Relaxed structures from a DFT study of Cl substituting for Si at the coincidence interface of Si-terminated CoSi2(111) with N-terminated WC-type TaN(0001)

They can include metastable forms and reference structures, such as a clean host or a free molecule. Learned potentials proposed many of the starting structures, and made any amorphous part.

A periodic cell (Co35N48Si70Ta36), relaxed in r2SCAN with the first 45 atoms held:
189
Lattice="9.3964 3.255 0 -7.5171 6.51 0 -0.7754 0.2275 25.0582" pbc="T T T"
Ta 1.243 6.477 20.294
Ta -1.62 7.061 20.345
Ta -4.402 7.584 20.32
Ta 0.317 9.251 20.282
Ta 0.34 1.654 20.4
Ta -2.516 2.176 20.389
Ta 5.021 3.206 20.403
Ta 2.19 3.766 20.399
Ta -0.641 4.386 20.411
Ta -3.502 4.877 20.402
Ta -6.312 5.417 20.385
Ta 4.037 5.917 20.4
N -1.221 1.073 21.616
N 5.325 4.849 21.649
N 1.466 8.096 21.562
N -2.223 3.815 21.657
N -5.101 4.271 21.656
N -0.349 6.086 21.668
N -5.903 7.038 21.727
N -1.121 8.677 21.718
N 3.455 2.626 21.77
N 0.604 3.313 21.799
N 2.375 5.402 21.755
N -3.159 6.54 21.75
Si 0.085 7.573 22.545
Si -4.241 7.507 22.83
Si 1.646 4.193 22.98
Si -0.588 0.895 23.198
Si -2.207 4.074 23.346
Si 5.314 4.475 23.313
Si 3.679 7.435 23.266
Co -2.213 6.383 23.612
Co -6.064 6.495 23.664
Co 6.92 2.899 23.793
Co 3.489 3.047 23.754
Co 1.75 6.306 23.801
Co -0.223 3.015 23.899
Co -4.011 3.235 24.411
Si -0.274 5.268 24.539
Si -4.089 5.486 24.519
Si 1.522 8.485 24.531
Si -2.158 1.924 24.7
Si 1.625 2.029 24.684
Si 3.479 5.184 24.723
Si -2.314 8.387 24.719
Si -1.408 6.045 0.996
Si -5.237 6.082 0.994
Si 2.317 6.061 1.033
Si 0.452 2.805 1.109
Si 4.19 2.804 1.094
Si 7.905 2.767 1.053
Si 6.019 5.96 1.461
Co -3.329 4.943 1.714
Co 0.429 4.982 1.798
Co 2.291 8.235 1.766
Co -1.444 1.683 1.894
Co 2.33 1.695 1.864
Co 4.128 4.933 1.938
Co -1.478 8.184 1.881
Si 0.447 0.619 2.613
Si -1.432 3.902 2.643
Si -3.345 7.098 2.638
Si 0.425 7.136 2.624
Si 4.134 7.165 2.63
Si 6.046 3.817 2.704
Si 2.252 3.865 2.667
Si -3.361 4.978 4.107
Si 0.396 4.983 4.143
Si 2.273 8.236 4.115
Si -1.514 1.72 4.201
Si 2.28 1.731 4.168
Si 4.136 4.964 4.219
Si -1.475 8.219 4.187
Co 0.38 0.646 4.895
Co -1.499 3.906 4.936
Co -3.356 7.148 4.926
Co 0.416 7.147 4.925
Co 4.152 7.149 4.913
Co 2.258 3.897 4.964
Co 5.999 3.88 4.988
Si -5.255 6.065 5.616
Si 0.368 2.817 5.699
Si -1.471 6.073 5.704
Si 2.273 6.076 5.742
Si 6.023 6.07 5.742
Si 0.386 9.315 5.678
Si 4.126 2.808 5.772
Si 0.313 0.652 7.173
Si -1.526 3.93 7.239
Si 2.235 3.968 7.237
Si 4.135 7.117 7.215
Si -3.348 7.167 7.206
Si 0.394 7.174 7.223
Si 5.967 3.908 7.266
Co -5.277 6.035 7.876
Co 0.358 2.866 8.02
Co -1.484 6.122 8.028
Co 0.345 9.348 7.98
Co -3.394 2.802 8.086
Co 2.247 6.09 8.1
Co 4.064 2.86 8.18
Si 2.192 1.655 8.418
Si -3.385 5.01 8.708
Si -1.489 1.751 8.822
Si -1.514 8.296 8.825
Si 2.26 8.276 8.779
Si 0.357 5.035 8.87
Si 4.105 5.081 8.916
Si -5.232 6.202 10.14
Si 0.386 9.353 10.191
Si 0.334 2.944 10.294
Si -1.46 6.247 10.286
Si -3.396 2.853 10.353
Si 4.366 3.127 10.401
Si 2.208 6.143 10.391
Co 2.385 2.007 10.546
Co -3.34 5.189 10.922
Co 2.232 8.401 11.079
Co -1.306 1.631 11.158
Co -1.42 8.378 11.194
Co 0.232 5.046 11.254
Co 4.09 5.202 11.434
Si 4.185 7.443 11.618
Si 0.826 0.816 11.683
Si -1.647 3.865 11.665
Si 0.392 7.236 11.96
Si -3.541 7.778 11.992
Si 2.18 3.693 12.149
Si 6.461 3.848 12.276
N -0.221 5.996 13.123
N 1.498 8.083 13.096
N -1.387 1.079 13.158
N 3.437 2.621 13.229
N 5.323 4.793 13.173
N 2.582 5.21 13.17
N -3.193 6.547 13.168
N -1.259 8.743 13.151
N 0.767 3.27 13.269
N -2.154 3.8 13.294
N -5.019 4.319 13.297
N -6.037 7.055 13.266
Ta 0.254 1.642 14.529
Ta -0.584 4.362 14.523
Ta -3.447 4.895 14.519
Ta -6.305 5.396 14.51
Ta 4.084 5.908 14.516
Ta 1.31 6.458 14.508
Ta -1.564 7.042 14.479
Ta 0.312 9.203 14.517
Ta -2.522 2.194 14.569
Ta 4.979 3.213 14.585
Ta -4.45 7.55 14.585
Ta 2.22 3.746 14.673
N -1.274 1.089 16.016
N 0.607 3.249 16.049
N -2.194 3.807 16.014
N -5.023 4.322 15.996
N 5.311 4.864 16.034
N 2.519 5.404 16.037
N -0.31 5.959 15.988
N -3.141 6.494 16.003
N -5.996 7.038 16.016
N 1.556 8.114 15.987
N -1.26 8.655 16.003
N 3.444 2.672 16.075
Ta -6.279 5.407 17.44
Ta 1.243 6.497 17.427
Ta -1.579 7.038 17.428
Ta 0.303 9.215 17.423
Ta 0.294 1.623 17.465
Ta -2.52 2.171 17.469
Ta 5.006 3.241 17.475
Ta 2.182 3.782 17.497
Ta -0.644 4.336 17.463
Ta -3.463 4.868 17.455
Ta 4.065 5.955 17.467
Ta -4.403 7.57 17.46
N 1.554 8.127 18.84
N -1.255 1.101 18.88
N 3.444 2.7 18.907
N 0.61 3.262 18.919
N -2.211 3.808 18.916
N -5.043 4.325 18.906
N 5.315 4.864 18.915
N 2.497 5.402 18.89
N -0.336 5.969 18.865
N -3.152 6.489 18.881
N -5.98 7.037 18.893
N -1.262 8.666 18.866

A periodic cell (ClCo35N48Si69Ta36), relaxed in r2SCAN with the first 45 atoms held:
189
Lattice="9.3964 3.255 0 -7.5171 6.51 0 -0.7754 0.2275 25.0582" pbc="T T T"
Ta 1.243 6.477 20.294
Ta -1.62 7.061 20.345
Ta -4.402 7.584 20.32
Ta 0.317 9.251 20.282
Ta 0.34 1.654 20.4
Ta -2.516 2.176 20.389
Ta 5.021 3.206 20.403
Ta 2.19 3.766 20.399
Ta -0.641 4.386 20.411
Ta -3.502 4.877 20.402
Ta -6.312 5.417 20.385
Ta 4.037 5.917 20.4
N -1.221 1.073 21.616
N 5.325 4.849 21.649
N 1.466 8.096 21.562
N -2.223 3.815 21.657
N -5.101 4.271 21.656
N -0.349 6.086 21.668
N -5.903 7.038 21.727
N -1.121 8.677 21.718
N 3.455 2.626 21.77
N 0.604 3.313 21.799
N 2.375 5.402 21.755
N -3.159 6.54 21.75
Si 0.085 7.573 22.545
Si -4.241 7.507 22.83
Si 1.646 4.193 22.98
Si -0.588 0.895 23.198
Si -2.207 4.074 23.346
Si 5.314 4.475 23.313
Si 3.679 7.435 23.266
Co -2.213 6.383 23.612
Co -6.064 6.495 23.664
Co 6.92 2.899 23.793
Co 3.489 3.047 23.754
Co 1.75 6.306 23.801
Co -0.223 3.015 23.899
Co -4.011 3.235 24.411
Si -0.274 5.268 24.539
Si -4.089 5.486 24.519
Si 1.522 8.485 24.531
Si -2.158 1.924 24.7
Si 1.625 2.029 24.684
Si 3.479 5.184 24.723
Si -2.314 8.387 24.719
Si -1.389 6.023 0.987
Si 2.336 6.039 1.035
Si -5.221 6.056 0.991
Si 0.403 9.246 1.047
Si 0.462 2.771 1.11
Si 4.198 2.779 1.096
Si 6.059 5.913 1.455
Co -3.3 4.902 1.692
Co 0.449 4.956 1.786
Co 2.315 8.214 1.768
Co -1.411 1.625 1.905
Co 2.335 1.66 1.868
Co 4.152 4.905 1.939
Co -1.467 8.158 1.874
Si -1.401 3.849 2.625
Si -3.328 7.055 2.613
Si 0.448 7.113 2.599
Si 4.166 7.136 2.617
Si 0.468 0.579 2.67
Si 2.277 3.828 2.654
Si 6.069 3.781 2.722
Si -3.315 4.903 4.076
Si 0.438 4.914 4.118
Si 2.322 8.196 4.114
Si -1.454 1.616 4.204
Si 2.293 1.653 4.167
Si 4.173 4.904 4.219
Si -1.456 8.176 4.175
Co -1.441 3.789 4.915
Co -3.353 7.073 4.895
Co 0.459 7.109 4.886
Co 4.206 7.116 4.898
Co 0.427 0.572 5.003
Co 2.284 3.806 4.951
Co 6.046 3.823 5.023
Si -1.436 6.001 5.516
Si 2.323 6.006 5.643
Si 4.164 2.734 5.741
Si -5.221 6.002 5.729
Si 6.053 5.998 5.735
Si 0.421 9.259 5.746
Si 0.433 2.723 5.773
Si -1.439 3.737 7.184
Si 2.304 3.774 7.218
Si -3.385 7.132 7.16
Si 0.485 7.117 7.168
Si 4.162 7.087 7.169
Si 0.412 0.573 7.301
Si 6.025 3.824 7.307
Co -1.426 5.996 7.741
Co 2.365 5.954 7.935
Co 4.119 2.727 8.129
Co -5.217 5.999 8.119
Co 5.985 6.018 8.13
Co 0.405 9.233 8.057
Co 0.442 2.731 8.219
Si -3.255 4.973 8.33
Si 0.429 4.975 8.441
Si -1.566 8.041 8.658
Si 2.346 8.049 8.735
Si -1.507 1.705 8.787
Si 4.115 4.857 8.899
Si 2.307 1.621 8.954
Si -1.522 5.806 10.03
Si 2.197 5.832 10.227
Cl 0.279 9.083 10.299
Si 4.135 2.669 10.426
Co -3.521 4.721 10.429
Si 5.923 5.708 10.393
Si -5.464 6.03 10.397
Si 0.405 2.269 10.5
Co 0.31 4.474 10.545
Co -1.491 7.904 10.992
Co -1.605 1.403 11.142
Co 2.058 7.955 11.096
Co 3.977 4.959 11.446
Co 2.45 1.575 11.544
Si -1.704 3.683 11.569
Si -3.259 6.66 11.587
Si 4.105 7.193 11.646
Si 0.186 6.372 11.667
Si 5.885 3.659 12.01
Si 1.833 3.84 12.164
Si -7.41 6.633 12.318
N -1.198 1.046 13.15
N 1.615 8.261 13.127
N -1.289 8.772 13.07
N 3.247 2.689 13.228
N -2.14 3.805 13.242
N 5.263 4.796 13.182
N 2.472 5.259 13.181
N -6.025 7.102 13.212
N -5.018 4.316 13.29
N -0.286 6.011 13.27
N -3.149 6.466 13.277
N 0.651 3.296 13.372
Ta -2.511 2.156 14.499
Ta 4.934 3.211 14.538
Ta -3.451 4.857 14.534
Ta 4.057 5.914 14.525
Ta 1.282 6.544 14.501
Ta -1.583 7.083 14.5
Ta -4.434 7.585 14.529
Ta 0.28 9.216 14.502
Ta 0.29 1.674 14.599
Ta -0.627 4.37 14.563
Ta -6.251 5.407 14.563
Ta 2.177 3.786 14.688
N -1.282 1.09 16.015
N -2.204 3.785 16.012
N -5.021 4.315 16.016
N 5.304 4.867 16.01
N 2.505 5.437 16.042
N -0.317 5.986 15.999
N -3.147 6.502 15.999
N -5.973 7.056 16.038
N 1.557 8.141 15.999
N -1.277 8.681 15.996
N 3.427 2.685 16.058
N 0.602 3.264 16.089
Ta 1.238 6.511 17.43
Ta -1.586 7.049 17.43
Ta 0.295 9.225 17.421
Ta 0.291 1.629 17.482
Ta -2.526 2.17 17.456
Ta 4.998 3.249 17.461
Ta 2.178 3.795 17.503
Ta -0.652 4.344 17.476
Ta -3.463 4.871 17.458
Ta -6.279 5.418 17.453
Ta 4.062 5.96 17.467
Ta -4.402 7.58 17.453
N 1.551 8.134 18.843
N -1.262 1.103 18.883
N 3.443 2.704 18.905
N 0.607 3.268 18.927
N -2.215 3.807 18.918
N -5.042 4.327 18.91
N 5.313 4.865 18.913
N 2.494 5.41 18.893
N -0.341 5.977 18.87
N -3.155 6.493 18.881
N -5.977 7.042 18.899
N -1.267 8.674 18.865

A periodic cell (ClCo35N48Si69Ta36), relaxed in r2SCAN with the first 45 atoms held:
189
Lattice="9.3964 3.255 0 -7.5171 6.51 0 -0.7754 0.2275 25.0582" pbc="T T T"
Ta 1.243 6.477 20.294
Ta -1.62 7.061 20.345
Ta -4.402 7.584 20.32
Ta 0.317 9.251 20.282
Ta 0.34 1.654 20.4
Ta -2.516 2.176 20.389
Ta 5.021 3.206 20.403
Ta 2.19 3.766 20.399
Ta -0.641 4.386 20.411
Ta -3.502 4.877 20.402
Ta -6.312 5.417 20.385
Ta 4.037 5.917 20.4
N -1.221 1.073 21.616
N 5.325 4.849 21.649
N 1.466 8.096 21.562
N -2.223 3.815 21.657
N -5.101 4.271 21.656
N -0.349 6.086 21.668
N -5.903 7.038 21.727
N -1.121 8.677 21.718
N 3.455 2.626 21.77
N 0.604 3.313 21.799
N 2.375 5.402 21.755
N -3.159 6.54 21.75
Si 0.085 7.573 22.545
Si -4.241 7.507 22.83
Si 1.646 4.193 22.98
Si -0.588 0.895 23.198
Si -2.207 4.074 23.346
Si 5.314 4.475 23.313
Si 3.679 7.435 23.266
Co -2.213 6.383 23.612
Co -6.064 6.495 23.664
Co 6.92 2.899 23.793
Co 3.489 3.047 23.754
Co 1.75 6.306 23.801
Co -0.223 3.015 23.899
Co -4.011 3.235 24.411
Si -0.274 5.268 24.539
Si -4.089 5.486 24.519
Si 1.522 8.485 24.531
Si -2.158 1.924 24.7
Si 1.625 2.029 24.684
Si 3.479 5.184 24.723
Si -2.314 8.387 24.719
Si -1.388 6.033 0.984
Si -5.215 6.074 0.99
Si 2.34 6.057 1.032
Si 0.408 9.261 1.046
Si 0.471 2.788 1.105
Si 4.204 2.799 1.092
Si 6.063 5.945 1.458
Co -3.3 4.928 1.701
Co 0.455 4.97 1.778
Co 2.322 8.232 1.765
Co -1.407 1.651 1.891
Co 2.349 1.684 1.862
Co 4.16 4.932 1.932
Co -1.463 8.17 1.869
Si 0.479 0.607 2.645
Si -1.397 3.876 2.623
Si 2.286 3.854 2.648
Si -3.324 7.083 2.631
Si 0.456 7.128 2.578
Si 4.171 7.16 2.635
Si 6.076 3.801 2.687
Si -3.306 4.949 4.083
Si 0.447 4.95 4.108
Si 2.337 8.241 4.111
Si -1.441 1.677 4.184
Si 2.318 1.701 4.158
Si 4.182 4.968 4.21
Si -1.456 8.205 4.166
Co -1.437 3.845 4.906
Co 2.302 3.858 4.944
Co -3.346 7.108 4.925
Co 0.469 7.137 4.852
Co 4.22 7.176 4.93
Co 0.452 0.634 4.957
Co 6.056 3.87 4.963
Si -1.417 6.042 5.55
Si 2.332 6.062 5.641
Si -3.33 2.785 5.724
Si 0.436 2.787 5.747
Si 4.192 2.784 5.717
Si 0.441 9.3 5.653
Si -5.221 6.061 5.765
Si 0.488 7.193 7.133
Si 0.417 0.663 7.24
Si -1.454 3.822 7.177
Si 2.34 3.88 7.202
Si 6.064 3.89 7.239
Si -3.362 7.182 7.192
Si 4.175 7.161 7.209
Co -1.43 6.097 7.791
Co 2.361 6.038 7.939
Co 0.44 9.329 7.951
Co -3.368 2.788 8.097
Co 4.205 2.8 8.088
Co -5.259 6.102 8.136
Co 0.407 2.83 8.18
Si -3.259 4.989 8.407
Si 0.436 5.054 8.431
Si 2.332 1.854 8.715
Si -1.418 8.197 8.726
Si -1.479 1.687 8.832
Si 2.227 8.112 8.818
Si 4.151 4.938 8.869
Si -1.535 5.926 10.036
Si 2.198 5.84 10.212
Si 0.434 9.255 10.16
Si 4.295 2.783 10.369
Si 5.974 5.836 10.378
Cl -5.145 6.383 10.388
Si 0.545 2.371 10.462
Co 0.24 4.551 10.532
Co -3.529 4.879 10.575
Co -1.279 8.069 11.051
Co -1.463 1.496 11.16
Co 1.773 7.823 11.226
Co 4.099 4.934 11.374
Co 2.66 1.873 11.593
Si -1.726 3.819 11.576
Si 4 7.193 11.618
Si 0.128 6.389 11.717
Si -3.037 6.893 11.69
Si 6.091 3.691 11.992
Si 1.7 3.944 12.133
Si -7.496 6.583 12.316
N 5.292 4.775 13.14
N -1.268 8.761 13.099
N -1.231 1.054 13.159
N 2.434 5.234 13.194
N -6.072 7.064 13.182
N 1.586 8.23 13.174
N 3.32 2.652 13.283
N -2.142 3.815 13.25
N -5.046 4.313 13.257
N -0.318 5.989 13.311
N -3.136 6.465 13.309
N 0.644 3.281 13.372
Ta -2.521 2.157 14.506
Ta 4.942 3.207 14.53
Ta -3.466 4.843 14.534
Ta 4.059 5.9 14.496
Ta 1.272 6.524 14.519
Ta -1.582 7.073 14.544
Ta -4.449 7.56 14.532
Ta 0.273 9.212 14.534
Ta 0.287 1.656 14.592
Ta -0.631 4.352 14.585
Ta -6.263 5.398 14.564
Ta 2.185 3.763 14.68
N -1.285 1.088 16.021
N -2.213 3.781 16.018
N -5.028 4.304 16.011
N 5.301 4.864 16.005
N 2.503 5.424 16.035
N -0.321 5.975 16.016
N -3.154 6.492 16.01
N -5.984 7.046 16.038
N 1.553 8.129 16.007
N -1.279 8.676 16.011
N 3.431 2.673 16.056
N 0.6 3.254 16.088
Ta 1.238 6.503 17.437
Ta -1.589 7.044 17.442
Ta 0.293 9.22 17.431
Ta 0.288 1.624 17.481
Ta -2.529 2.167 17.458
Ta 4.996 3.246 17.461
Ta 2.177 3.787 17.5
Ta -0.655 4.337 17.482
Ta -3.469 4.865 17.461
Ta -6.281 5.41 17.454
Ta 4.059 5.952 17.461
Ta -4.406 7.574 17.455
N 1.55 8.13 18.846
N -1.262 1.102 18.885
N 3.442 2.702 18.905
N 0.607 3.265 18.927
N -2.218 3.804 18.92
N -5.044 4.323 18.909
N 5.311 4.863 18.912
N 2.494 5.405 18.893
N -0.342 5.972 18.874
N -3.158 6.49 18.884
N -5.979 7.038 18.898
N -1.269 8.672 18.869

A periodic cell (ClCo35N48Si69Ta36), relaxed in r2SCAN with the first 45 atoms held:
189
Lattice="9.3964 3.255 0 -7.5171 6.51 0 -0.7754 0.2275 25.0582" pbc="T T T"
Ta 1.243 6.477 20.294
Ta -1.62 7.061 20.345
Ta -4.402 7.584 20.32
Ta 0.317 9.251 20.282
Ta 0.34 1.654 20.4
Ta -2.516 2.176 20.389
Ta 5.021 3.206 20.403
Ta 2.19 3.766 20.399
Ta -0.641 4.386 20.411
Ta -3.502 4.877 20.402
Ta -6.312 5.417 20.385
Ta 4.037 5.917 20.4
N -1.221 1.073 21.616
N 5.325 4.849 21.649
N 1.466 8.096 21.562
N -2.223 3.815 21.657
N -5.101 4.271 21.656
N -0.349 6.086 21.668
N -5.903 7.038 21.727
N -1.121 8.677 21.718
N 3.455 2.626 21.77
N 0.604 3.313 21.799
N 2.375 5.402 21.755
N -3.159 6.54 21.75
Si 0.085 7.573 22.545
Si -4.241 7.507 22.83
Si 1.646 4.193 22.98
Si -0.588 0.895 23.198
Si -2.207 4.074 23.346
Si 5.314 4.475 23.313
Si 3.679 7.435 23.266
Co -2.213 6.383 23.612
Co -6.064 6.495 23.664
Co 6.92 2.899 23.793
Co 3.489 3.047 23.754
Co 1.75 6.306 23.801
Co -0.223 3.015 23.899
Co -4.011 3.235 24.411
Si -0.274 5.268 24.539
Si -4.089 5.486 24.519
Si 1.522 8.485 24.531
Si -2.158 1.924 24.7
Si 1.625 2.029 24.684
Si 3.479 5.184 24.723
Si -2.314 8.387 24.719
Si 7.925 2.766 1.042
Si -1.387 6.042 0.98
Si -5.216 6.085 0.988
Si 2.34 6.072 1.027
Si 0.47 2.803 1.1
Si 4.205 2.809 1.088
Si 6.064 5.963 1.457
Co -3.299 4.942 1.695
Co 0.457 4.985 1.774
Co 2.317 8.247 1.758
Co -1.408 1.668 1.882
Co 2.347 1.699 1.854
Co 4.161 4.946 1.919
Co -1.46 8.183 1.862
Si 0.478 0.624 2.633
Si -1.395 3.894 2.614
Si 2.288 3.872 2.635
Si -3.321 7.099 2.609
Si 0.455 7.143 2.576
Si 4.169 7.177 2.616
Si 6.078 3.818 2.669
Si 2.317 1.735 4.144
Si -3.309 4.977 4.07
Si 0.448 4.985 4.099
Si 2.333 8.265 4.095
Si -1.426 1.71 4.169
Si 4.186 5 4.192
Si -1.446 8.238 4.154
Co 0.46 0.656 4.945
Co -1.434 3.881 4.893
Co 2.304 3.897 4.926
Co 6.071 3.914 4.934
Co -3.341 7.143 4.893
Co 0.472 7.167 4.855
Co 4.209 7.202 4.898
Si -1.415 6.073 5.543
Si 2.335 6.093 5.648
Si 0.443 9.332 5.644
Si -3.333 2.834 5.692
Si 0.446 2.82 5.708
Si 4.201 2.826 5.666
Si -5.206 6.082 5.73
Si -3.319 7.213 7.132
Si 0.495 7.228 7.134
Si 0.434 0.668 7.218
Si -1.429 3.867 7.155
Si 2.348 3.946 7.176
Si 6.078 3.951 7.192
Si 4.158 7.196 7.17
Co -1.408 6.134 7.795
Co 4.227 2.862 8.014
Co 2.35 6.091 7.97
Co 0.433 9.378 7.951
Co 0.456 2.842 8.113
Co -3.388 2.857 8.059
Co -5.231 6.096 8.164
Si -3.243 5.056 8.367
Si 0.446 5.075 8.479
Si 2.402 1.796 8.594
Si -1.492 1.776 8.726
Si -1.435 8.229 8.683
Si 4.137 5.004 8.828
Si 2.234 8.18 8.81
Si -1.602 6.028 10.046
Si 0.265 9.317 10.112
Si 0.964 2.637 10.309
Si 4.435 2.915 10.26
Si 2.146 5.936 10.252
Si 5.929 5.894 10.344
Si -5.079 6.626 10.34
Co -3.647 4.977 10.485
Co 0.072 4.557 10.591
Co -1.313 1.789 10.978
Co -1.314 8.188 11.119
Cl -7.13 6.777 11.245
Co 1.687 7.894 11.303
Co 4.035 4.994 11.396
Co 2.867 2.148 11.537
Si -1.916 3.961 11.607
Si 4.005 7.307 11.609
Si 0.081 6.434 11.748
Si -3.155 6.904 11.693
Si 1.652 4.026 12.14
Si 6.548 3.778 12.276
N 5.313 4.744 13.102
N -1.258 8.726 13.142
N -1.387 1.091 13.174
N 2.438 5.232 13.199
N 3.385 2.663 13.324
N -2.189 3.824 13.288
N -5.032 4.278 13.273
N -0.328 5.967 13.335
N -3.108 6.473 13.332
N 1.547 8.046 13.259
N 0.639 3.274 13.361
N -5.978 7.028 13.422
Ta 0.256 1.615 14.527
Ta 4.963 3.211 14.546
Ta -6.29 5.409 14.514
Ta 4.066 5.882 14.499
Ta 1.262 6.481 14.546
Ta 0.32 9.195 14.514
Ta -2.55 2.181 14.551
Ta -0.641 4.335 14.597
Ta -3.478 4.852 14.561
Ta -1.569 7.063 14.572
Ta -4.425 7.569 14.551
Ta 2.184 3.746 14.681
N -1.284 1.082 16.021
N -2.218 3.785 16.038
N -5.038 4.301 16.012
N 5.298 4.86 16.024
N 2.511 5.406 16.046
N -0.327 5.96 16.036
N -3.152 6.488 16.034
N 1.55 8.12 16.01
N -1.268 8.672 16.023
N 3.433 2.676 16.073
N 0.594 3.236 16.079
N -5.988 7.046 16.06
Ta 1.239 6.495 17.445
Ta 0.296 9.216 17.43
Ta 0.287 1.618 17.475
Ta -2.529 2.163 17.469
Ta 4.998 3.242 17.47
Ta 2.175 3.779 17.501
Ta -0.654 4.33 17.487
Ta -3.474 4.863 17.471
Ta -6.284 5.406 17.453
Ta 4.058 5.949 17.466
Ta -1.588 7.04 17.453
Ta -4.41 7.572 17.466
N 1.551 8.127 18.848
N -1.261 1.099 18.885
N 3.443 2.701 18.909
N 0.607 3.26 18.928
N -2.219 3.803 18.925
N -5.047 4.321 18.912
N 5.31 4.861 18.918
N 2.494 5.4 18.896
N -0.341 5.968 18.879
N -3.157 6.487 18.89
N -5.982 7.037 18.9
N -1.266 8.671 18.873

A slab (ClCo35N48Si69Ta36), relaxed in r2SCAN with the first 45 atoms held:
189
Lattice="9.3964 3.255 0 -7.5171 6.51 0 0 0 36.38" pbc="T T F"
Ta 7.834 2.741 13.385
Ta 1.243 6.477 13.397
Ta -1.62 7.061 13.447
Ta -4.402 7.584 13.423
Ta 0.34 1.654 13.502
Ta 5.021 3.206 13.506
Ta 2.19 3.766 13.502
Ta -0.641 4.386 13.514
Ta -3.502 4.877 13.504
Ta 6.88 5.431 13.491
Ta 4.037 5.917 13.502
Ta 3.084 8.672 13.487
N -1.221 1.073 14.719
N 1.466 8.096 14.665
N -2.223 3.815 14.759
N 5.325 4.849 14.752
N -0.349 6.086 14.77
N -5.903 7.038 14.83
N 4.295 7.526 14.759
N -1.121 8.677 14.821
N 3.455 2.626 14.873
N 0.604 3.313 14.901
N 2.375 5.402 14.858
N -3.159 6.54 14.853
Si 0.085 7.573 15.648
Si -4.241 7.507 15.932
Si 1.646 4.193 16.083
Si -0.588 0.895 16.301
Si -2.207 4.074 16.448
Si 5.314 4.475 16.415
Si 3.679 7.435 16.369
Co -2.213 6.383 16.715
Co -6.064 6.495 16.767
Co 6.92 2.899 16.895
Co 3.489 3.047 16.857
Co 1.75 6.306 16.904
Co -0.223 3.015 17.001
Co 5.385 6.49 17.513
Si -0.274 5.268 17.642
Si -4.089 5.486 17.621
Si 1.522 8.485 17.634
Si -2.158 1.924 17.802
Si 5.203 1.877 17.822
Si 1.625 2.029 17.787
Si 3.479 5.184 17.825
N 1.542 0.548 6.513
N 6.242 2.172 6.504
N 3.427 2.716 6.516
N 0.609 3.262 6.521
N -2.211 3.803 6.524
N 8.124 4.349 6.513
N 5.307 4.886 6.523
N 2.492 5.427 6.514
N -0.333 5.969 6.507
N -3.156 6.51 6.512
N 4.364 7.598 6.52
N 1.545 8.142 6.5
Ta 3.112 1.078 7.578
Ta 0.295 1.626 7.587
Ta 7.812 2.709 7.565
Ta 4.995 3.249 7.584
Ta 2.178 3.792 7.588
Ta -0.644 4.336 7.591
Ta -3.465 4.875 7.592
Ta 6.874 5.423 7.594
Ta 4.058 5.961 7.593
Ta 1.237 6.503 7.567
Ta -1.587 7.045 7.571
Ta 3.113 8.674 7.578
N 1.546 0.539 9.144
N 6.243 2.166 9.133
N 3.429 2.708 9.148
N 8.127 4.347 9.145
N 2.493 5.413 9.145
N -0.334 5.957 9.137
N -3.154 6.499 9.143
N 1.551 8.132 9.128
N 0.609 3.253 9.155
N -2.212 3.794 9.158
N 5.308 4.878 9.156
N 4.368 7.585 9.152
Ta 7.815 2.714 10.536
Ta 1.236 6.502 10.54
Ta -1.587 7.046 10.549
Ta 3.113 1.078 10.553
Ta 0.297 1.63 10.57
Ta 4.996 3.251 10.568
Ta 2.177 3.79 10.571
Ta -0.647 4.336 10.576
Ta -3.468 4.873 10.576
Ta 6.873 5.427 10.578
Ta 4.056 5.958 10.578
Ta 3.114 8.673 10.558
N 1.54 0.534 12.001
N -1.255 1.105 11.991
N 6.249 2.165 11.976
N 3.439 2.707 12.006
N 0.612 3.267 12.024
N -2.214 3.808 12.03
N 5.311 4.867 12.024
N 2.49 5.401 11.996
N -0.342 5.971 11.979
N -3.158 6.495 11.992
N 4.35 7.582 12.02
N 1.55 8.13 11.952
Si -2.169 6.251 19.15
Si 3.429 3.012 19.25
Si 7.144 2.967 19.211
Si -5.998 6.287 19.152
Si 1.559 6.269 19.193
Si -0.304 3.004 19.266
Si 5.28 6.147 19.615
Co -4.084 5.131 19.864
Co 1.536 8.437 19.933
Co 1.576 1.892 20.03
Co 5.276 1.872 20.04
Co -0.326 5.185 19.954
Co 3.378 5.138 20.094
Co 7.214 5.125 20.058
Si -0.297 0.81 20.792
Si 5.301 4.009 20.85
Si -2.177 4.09 20.787
Si 1.506 4.061 20.808
Si -4.097 7.282 20.794
Si -0.329 7.335 20.776
Si 3.387 7.361 20.788
Si 1.554 1.889 22.334
Si 5.302 1.882 22.347
Si -4.09 5.146 22.262
Si -0.336 5.161 22.298
Si 1.543 8.414 22.287
Si 3.415 5.149 22.375
Si 7.183 5.142 22.362
Co -0.329 0.802 23.084
Co -2.222 4.071 23.074
Co 1.53 4.063 23.088
Co 5.297 4.06 23.12
Co -4.088 7.289 23.086
Co -0.323 7.323 23.072
Co 3.427 7.344 23.078
Si -0.344 2.978 23.839
Si 3.411 2.961 23.844
Si 1.549 6.239 23.837
Si 7.187 2.973 23.851
Si -5.972 6.24 23.868
Si -2.2 6.228 23.857
Si 5.297 6.242 23.863
Si -0.334 0.804 25.384
Si -2.232 4.047 25.389
Si 1.544 4.06 25.379
Si 5.305 4.058 25.405
Si -4.067 7.303 25.396
Si -0.328 7.316 25.377
Si 3.425 7.345 25.392
Co -0.338 2.969 26.132
Co 3.426 2.971 26.137
Co 1.548 6.236 26.13
Co 7.187 2.971 26.152
Co -2.183 6.208 26.172
Co 5.275 6.223 26.179
Co -5.962 6.265 26.181
Si 5.317 1.87 26.92
Si -4.088 5.146 26.932
Si 7.164 5.141 26.916
Si 1.559 8.417 26.92
Si 1.548 1.915 26.965
Si -0.309 5.127 26.956
Si 3.402 5.134 26.957
Si -0.404 2.934 28.382
Si 3.494 2.931 28.385
Si 1.55 6.31 28.381
Si 7.186 2.973 28.451
Si -2.13 6.173 28.485
Si 5.216 6.186 28.491
Si -5.963 6.326 28.492
Co 5.319 1.852 29.214
Co -4.09 5.143 29.208
Co 7.148 5.148 29.21
Co 1.569 8.426 29.215
Co 1.548 2.056 29.297
Co -0.187 5.058 29.288
Co 3.279 5.061 29.288
Si -2.227 4.057 29.84
Si -4.081 7.298 29.846
Si 3.434 7.329 29.844
Si -0.357 0.812 29.872
Si 5.309 4.032 29.867
Si -0.313 7.329 29.868
Cl 1.547 4.057 30.638
